Relaxed structures from a DFT study of the aqueous equilibrium [Fe(C2H7O7P2)(H2O)4]²⁺ + H2O ⇌ [Fe(C2H6O7P2)(H2O)5]⁺ + H⁺; ligand, in any protonation state: 1-hydroxyethane-1,1-diphosphonate

They can include metastable forms and fragments. Learned potentials proposed many of the starting structures.

A dissolved species (2 C, 1 Fe, 17 H, 12 O and 2 P atoms, charge +2, sextet), relaxed in B3LYP-D4 in a continuum of water:
34
pbc="F F F"
Fe -1.721 0.428 0.944
O 0.119 0.819 0.956
P 1.61 0.54 0.739
O 2.358 1.934 0.846
O 2.258 -0.429 1.667
C 1.828 -0.075 -1.004
C 3.225 0.291 -1.517
O 0.812 0.527 -1.807
P 1.601 -1.919 -1.01
O 2.216 -2.486 -2.35
O 0.178 -2.308 -0.819
O 2.629 -2.476 0.04
H 3.353 -0.089 -2.54
H 4.007 -0.145 -0.881
H 3.339 1.383 -1.524
O -3.766 -0.004 0.952
O -1.404 -1.572 1.071
O -2.292 2.44 0.859
O -1.745 0.442 -1.104
O -1.862 0.596 3.009
H 1.923 2.691 0.412
H 1.049 0.464 -2.749
H 1.596 -2.555 -3.099
H 2.642 -1.887 0.851
H -4.357 0.677 0.585
H -4.065 -0.855 0.587
H -0.782 -1.911 0.348
H -2.162 -2.177 1.119
H -2.865 2.769 1.573
H -2.687 2.747 0.024
H -2.275 -0.247 -1.539
H -0.819 0.4 -1.477
H -1.211 1.171 3.448
H -2.731 0.812 3.391

A dissolved species (2 C, 1 Fe, 15 H, 11 O and 2 P atoms, charge +2, sextet), relaxed in B3LYP-D4 in a continuum of water:
31
pbc="F F F"
Fe 1.311 -0.8 0.848
O 1.149 1.054 0.378
P 0.301 1.819 -0.653
O 0.211 3.276 -0.046
O 0.749 1.741 -2.07
C -1.393 1.065 -0.571
C -2.411 1.875 -1.374
O -1.763 0.955 0.803
P -1.151 -0.631 -1.257
O -0.154 -1.362 -0.39
O -0.72 -0.484 -2.753
O -2.504 -1.4 -1.393
H -2.479 2.888 -0.954
H -2.122 1.944 -2.431
H -3.399 1.394 -1.308
O 2.789 -1.082 -0.577
O -0.048 -0.483 2.375
O 2.828 -0.482 2.218
O 1.453 -2.823 1.305
H -0.171 3.956 -0.63
H -2.717 0.786 0.876
H -0.072 0.263 -2.866
H -2.87 -1.804 -0.583
H 2.756 -0.471 -1.334
H 2.883 -1.979 -0.944
H -0.428 -1.284 2.776
H -0.8 0.035 1.989
H 2.614 -0.574 3.163
H 3.674 -0.943 2.074
H 1.818 -3.076 2.171
H 0.666 -3.375 1.157

A dissolved species (2 C, 1 Fe, 17 H, 12 O and 2 P atoms, charge +2, sextet), relaxed in B3LYP-D4 in a continuum of water:
34
pbc="F F F"
Fe -1.24 0.58 1.476
O 0.566 0.266 1.04
P 1.777 0.326 0.101
O 2.117 1.852 -0.164
O 2.989 -0.395 0.574
C 1.286 -0.412 -1.529
C 2.338 -0.064 -2.587
O -0.002 0.077 -1.902
P 1.158 -2.245 -1.292
O 1.136 -2.926 -2.718
O -0.007 -2.623 -0.449
O 2.57 -2.704 -0.771
H 2.049 -0.509 -3.551
H 3.328 -0.449 -2.309
H 2.398 1.026 -2.701
O -3.234 1.014 1.939
O -1.727 1.369 -0.37
O -1.063 -0.103 3.433
O -0.801 2.472 2.212
O -1.762 -1.266 0.874
H 1.35 2.44 -0.296
H -0.105 0.047 -2.867
H 0.249 -3.063 -3.096
H 2.966 -2.027 -0.154
H -3.645 0.511 2.663
H -3.873 1.023 1.205
H -1.12 0.976 -1.055
H -1.653 2.336 -0.441
H -1.229 0.537 4.147
H -1.556 -0.91 3.661
H -1.511 3.138 2.224
H -0.005 2.909 1.864
H -1.091 -1.785 0.323
H -2.652 -1.422 0.517

A dissolved species (2 C, 1 Fe, 19 H, 13 O and 2 P atoms, charge +2, sextet), relaxed in B3LYP-D4 in a continuum of water:
37
pbc="F F F"
Fe -0.451 1.738 -0.624
O -0.92 0.282 0.493
P -0.4 -0.458 1.743
O 0.326 0.412 2.709
O -1.635 -1.17 2.435
C 0.7 -1.819 1.121
C 1.147 -2.708 2.284
O 1.818 -1.225 0.454
P -0.218 -2.81 -0.135
O -1.649 -2.914 0.205
O -0.005 -2.101 -1.543
O 0.46 -4.232 -0.231
H 1.867 -3.456 1.922
H 0.291 -3.227 2.737
H 1.631 -2.089 3.054
O -0.979 0.408 -2.306
O -2.556 2.04 -1.153
O 1.468 0.898 -1.209
O 1.031 2.334 0.914
O 0.108 3.18 -2.003
O -1.219 3.395 0.523
H -2.045 -1.844 1.847
H 2.497 -0.988 1.109
H 0.895 -2.138 -1.919
H 1.411 -4.268 -0.448
H -0.679 -0.506 -2.103
H -0.59 0.641 -3.165
H -2.808 1.293 -1.722
H -3.174 2.032 -0.402
H 1.64 0.079 -0.675
H 1.532 0.631 -2.14
H 0.907 1.75 1.708
H 1.93 2.155 0.592
H 0.51 2.889 -2.84
H -0.548 3.861 -2.23
H -1.794 4.034 0.068
H -0.497 3.902 0.929

A dissolved species (2 C, 1 Fe, 19 H, 13 O and 2 P atoms, charge +2, sextet), relaxed in B3LYP-D4 in a continuum of water:
37
pbc="F F F"
Fe -0.361 1.669 -0.727
O -0.847 0.262 0.454
P -0.327 -0.394 1.748
O 0.413 0.533 2.649
O -1.559 -1.024 2.52
C 0.786 -1.789 1.236
C 1.195 -2.606 2.465
O 1.926 -1.202 0.593
P 0.068 -2.914 -0.038
O 0.688 -4.251 -0.071
O -1.47 -2.841 0.316
O 0.15 -2.159 -1.442
H 1.941 -3.359 2.176
H 0.327 -3.116 2.905
H 1.631 -1.939 3.222
O -0.828 0.263 -2.352
O -2.458 1.919 -1.321
O 1.585 0.813 -1.216
O 1.079 2.372 0.795
O 0.22 3.055 -2.151
O -1.188 3.365 0.325
H -2.047 -1.699 2.008
H 2.562 -0.909 1.268
H -2.071 -3.452 -0.15
H 0.953 -2.351 -1.961
H -0.523 -0.636 -2.09
H -0.413 0.458 -3.208
H -2.676 1.147 -1.872
H -3.097 1.922 -0.588
H 1.756 0.034 -0.625
H 1.677 0.484 -2.125
H 1.984 2.201 0.488
H 0.958 1.811 1.608
H 0.635 2.733 -2.97
H -0.432 3.728 -2.412
H -1.755 3.971 -0.18
H -0.482 3.902 0.723

A dissolved species (2 C, 1 Fe, 17 H, 12 O and 2 P atoms, charge +2, sextet), relaxed in B3LYP-D4 in a continuum of water:
34
pbc="F F F"
Fe -1.7 0.542 0.945
O 0.129 0.966 0.856
P 1.616 0.67 0.629
O 2.358 2.071 0.593
O 2.29 -0.214 1.619
C 1.79 -0.094 -1.059
C 3.165 0.236 -1.648
O 0.74 0.423 -1.88
P 1.581 -1.932 -0.891
O 2.132 -2.605 -2.21
O 0.175 -2.311 -0.591
O 2.668 -2.396 0.146
H 3.267 -0.24 -2.634
H 3.973 -0.127 -0.998
H 3.264 1.323 -1.765
O -3.765 0.18 0.911
O -1.344 -1.43 1.297
O -2.201 2.557 0.825
O -1.789 0.285 -1.087
O -1.896 0.764 3.007
H 1.901 2.786 0.114
H 0.95 0.281 -2.819
H 1.485 -2.7 -2.931
H 2.697 -1.759 0.916
H -4.133 -0.306 0.153
H -4.154 -0.217 1.709
H -2.126 -2.001 1.378
H -0.742 -1.832 0.591
H -1.553 3.143 0.398
H -3.073 2.783 0.456
H -2.257 -0.504 -1.406
H -0.869 0.264 -1.479
H -2.524 1.435 3.326
H -2.055 -0.04 3.532

A dissolved species (2 C, 1 Fe, 15 H, 11 O and 2 P atoms, charge +2, sextet), relaxed in B3LYP-D4 in a continuum of water:
31
pbc="F F F"
Fe 0.856 -1.038 1.009
O -0.657 -1.416 -0.109
P -1.269 -0.738 -1.352
O -0.58 -0.979 -2.646
O -2.789 -1.158 -1.441
C -1.195 1.084 -1.009
C -1.965 1.889 -2.054
O -1.693 1.307 0.31
P 0.609 1.464 -1.036
O 1.297 0.644 0.03
O 1.13 1.201 -2.487
O 0.879 2.995 -0.873
H -3.026 1.603 -2.021
H -1.877 2.963 -1.83
H -1.577 1.706 -3.064
O 2.089 -2.205 -0.169
O -0.394 -0.019 2.304
O 2.525 -0.586 2.169
O 0.571 -2.692 2.233
H 0.051 0.541 2.963
H 1.692 -2.974 -0.613
H 2.81 0.344 2.201
H 0.225 -2.532 3.129
H -3.275 -1.212 -0.597
H -1.896 2.251 0.429
H 1.306 -3.323 2.323
H 0.881 3.348 0.036
H -0.962 0.576 1.751
H 2.557 -0.924 3.081
H 0.738 0.372 -2.867
H 2.941 -2.495 0.2

A dissolved species (2 C, 1 Fe, 17 H, 12 O and 2 P atoms, charge +2, sextet), relaxed in B3LYP-D4 in a continuum of water:
34
pbc="F F F"
Fe -1.726 0.407 0.925
O 0.145 0.509 1.048
P 1.572 0.751 0.537
O 1.69 2.278 0.13
O 2.664 0.384 1.478
C 1.796 -0.247 -1.009
C 3.056 0.219 -1.745
O 0.634 -0.108 -1.827
P 1.938 -2.026 -0.504
O 2.534 -2.84 -1.72
O 0.647 -2.576 -0.013
O 3.144 -2.082 0.505
H 3.185 -0.375 -2.662
H 3.951 0.096 -1.121
H 2.952 1.278 -2.018
O -3.806 0.216 0.848
O -1.669 -1.584 0.566
O -2.06 2.444 1.273
O -1.702 0.913 -1.069
O -1.882 0.142 2.979
H 0.896 2.671 -0.278
H 0.864 -0.248 -2.76
H 1.872 -3.226 -2.322
H 3.168 -1.27 1.085
H -4.315 1.01 0.608
H -4.2 -0.526 0.358
H -0.762 -1.956 0.316
H -2.324 -1.967 -0.04
H -2.418 2.966 0.534
H -2.577 2.685 2.061
H -2.464 0.622 -1.598
H -0.879 0.551 -1.497
H -1.192 0.554 3.529
H -2.735 0.336 3.404

A dissolved species (2 C, 1 Fe, 15 H, 11 O and 2 P atoms, charge +2, sextet), relaxed in B3LYP-D4 in a continuum of water:
31
pbc="F F F"
Fe 0.87 -1.055 0.979
O -0.639 -1.416 -0.152
P -1.265 -0.708 -1.37
O -0.578 -0.904 -2.674
O -2.781 -1.139 -1.466
C -1.206 1.104 -0.974
C -1.982 1.931 -1.999
O -1.707 1.286 0.349
P 0.596 1.5 -0.989
O 1.285 0.667 0.066
O 1.121 1.263 -2.443
O 0.855 3.03 -0.8
H -3.04 1.634 -1.975
H -1.905 2.999 -1.745
H -1.591 1.78 -3.013
O 2.128 -2.149 -0.243
O -0.408 -0.111 2.306
O 2.521 -0.618 2.169
O 0.616 -2.769 2.124
H 0.024 0.429 2.991
H 1.749 -2.909 -0.717
H 2.782 0.316 2.246
H 0.234 -2.665 3.013
H -3.262 -1.229 -0.622
H -1.92 2.224 0.494
H 1.375 -3.372 2.213
H 0.849 3.37 0.114
H -0.982 0.498 1.775
H 2.55 -0.996 3.065
H 0.727 0.44 -2.839
H 2.986 -2.434 0.117

A dissolved species with 12 outer waters (2 C, 1 Fe, 39 H, 23 O and 2 P atoms, charge +2, sextet), relaxed in B3LYP-D4 in a continuum of water:
67
pbc="F F F"
Fe 0.472 -0.244 -0.024
O 0.287 1.651 -0.435
P -0.678 2.492 -1.285
O -0.723 3.935 -0.676
O -0.363 2.555 -2.75
C -2.363 1.774 -1.015
C -3.445 2.601 -1.713
O -2.527 1.779 0.404
P -2.395 0.004 -1.581
O -1.058 -0.645 -1.271
O -2.807 -0.096 -3.065
O -3.564 -0.701 -0.826
H -3.459 3.613 -1.284
H -3.255 2.674 -2.791
H -4.433 2.141 -1.562
O 1.914 -0.447 -1.416
O -0.901 -0.015 1.579
O 1.946 0.109 1.38
O 0.565 -2.238 0.399
H -0.513 4.003 0.332
H -3.476 1.602 0.655
H -2.368 0.537 -3.796
H -3.326 -1.156 0.056
H 1.782 -0.028 -2.323
H 2.446 -1.28 -1.493
H -1.533 -0.778 1.615
H -1.482 0.753 1.34
H 1.628 -0.095 2.309
H 2.762 -0.466 1.253
H 1.035 -2.559 1.217
H -0.199 -2.843 0.221
O -2.821 -1.913 1.324
H -2.445 -2.755 0.966
H -3.478 -2.151 1.996
O -0.107 4.102 1.794
H 0.766 3.629 1.86
H -0.723 3.592 2.343
O 1.007 -0.639 3.751
H 0.086 -0.542 3.453
H 1.243 -1.57 3.544
O 2.305 2.878 1.795
H 2.8 2.937 2.626
H 2.224 1.915 1.615
O -1.809 1.471 -4.717
H -1.195 1.035 -5.329
H -1.24 1.977 -4.078
O 3.921 -1.623 1.17
H 4.856 -1.372 1.371
H 3.91 -2.011 0.267
O 1.986 -2.94 2.552
H 2.836 -2.595 2.182
H 2.134 -3.872 2.769
O -1.535 -3.898 0.017
H -1.408 -4.801 0.349
H -1.856 -3.999 -0.895
O 1.508 0.783 -3.683
H 0.839 1.449 -3.389
H 1.042 0.226 -4.325
O -5.055 1.301 1.16
H -5.132 1.148 2.115
H -5.302 0.455 0.754
O 6.505 -0.915 1.734
H 6.636 0.047 1.725
H 6.794 -1.191 2.619
O 3.486 -2.629 -1.396
H 4.199 -2.661 -2.054
H 3.058 -3.499 -1.438

A dissolved species with 12 outer waters (2 C, 1 Fe, 41 H, 24 O and 2 P atoms, charge +2, sextet), relaxed in B3LYP-D4 in a continuum of water:
70
pbc="F F F"
Fe -0.069 0.057 1.382
O 1.777 -0.09 0.932
P 3.146 -0.168 0.264
O 3.88 1.204 0.478
O 4.023 -1.3 0.701
C 2.87 -0.385 -1.56
C 4.133 0 -2.338
O 1.763 0.429 -1.966
P 2.449 -2.175 -1.831
O 2.545 -2.458 -3.373
O 1.115 -2.516 -1.251
O 3.656 -3.003 -1.258
H 3.971 -0.157 -3.413
H 4.997 -0.601 -2.022
H 4.356 1.061 -2.163
O -2.05 0.157 1.848
O -0.539 0.441 -0.572
O 0.324 -0.376 3.365
O 0.116 2.062 1.832
O -0.332 -1.969 0.948
H 3.282 2.017 0.598
H 1.531 0.249 -2.909
H 1.923 -1.875 -3.913
H 3.97 -2.573 -0.403
H -2.381 0.835 2.501
H -2.744 0.067 1.141
H 0.267 0.509 -1.142
H -1.216 1.124 -0.823
H 0.031 0.312 4.011
H 0.012 -1.276 3.658
H -0.684 2.626 1.573
H 0.923 2.506 1.449
H 0.268 -2.22 0.196
H -1.252 -2.238 0.663
O -0.372 1.947 4.582
H -0.012 2.286 3.735
H 0.107 2.405 5.29
O -2.649 1.979 -1.014
H -3.241 1.214 -0.824
H -2.905 2.319 -1.884
O -2.783 -2.738 0.173
H -2.787 -3.248 -0.682
H -3.221 -3.304 0.827
O -0.348 -2.935 3.638
H -0.368 -2.924 2.66
H -1.255 -3.148 3.907
O -1.065 -1.673 -2.72
H -1.399 -0.937 -2.18
H -0.31 -2.016 -2.185
O 1.689 3.225 -1.865
H 1.766 2.248 -1.949
H 0.763 3.422 -2.075
O -2.892 2.045 3.536
H -3.664 1.873 4.096
H -2.113 2.096 4.138
O 0.885 -0.673 -4.332
H 0.016 -0.966 -3.961
H 0.741 -0.396 -5.25
O -3.882 -0.279 -0.065
H -4.801 -0.281 0.245
H -3.595 -1.228 -0.082
O -2.65 -3.86 -2.27
H -2.142 -3.074 -2.588
H -3.489 -3.841 -2.756
O -2.025 3.454 1.252
H -2.365 3.003 0.447
H -2.564 3.112 1.994
O 2.258 3.207 0.72
H 2.597 4.044 1.074
H 2.015 3.366 -0.237
